Relaxed crystal structures

SOF2 (Cm), relaxed in r2SCAN+rVV10:
{"group": "Cm", "cell": {"a": 8.182, "b": 5.211, "c": 4.864, "beta": 142.02}, "sites": [["S", "2a", 0, 0, 0], ["O", "2a", -0.1181, 0, 0.5764], ["F", "4b", 0.8505, 0.2226, 0.9679]]}
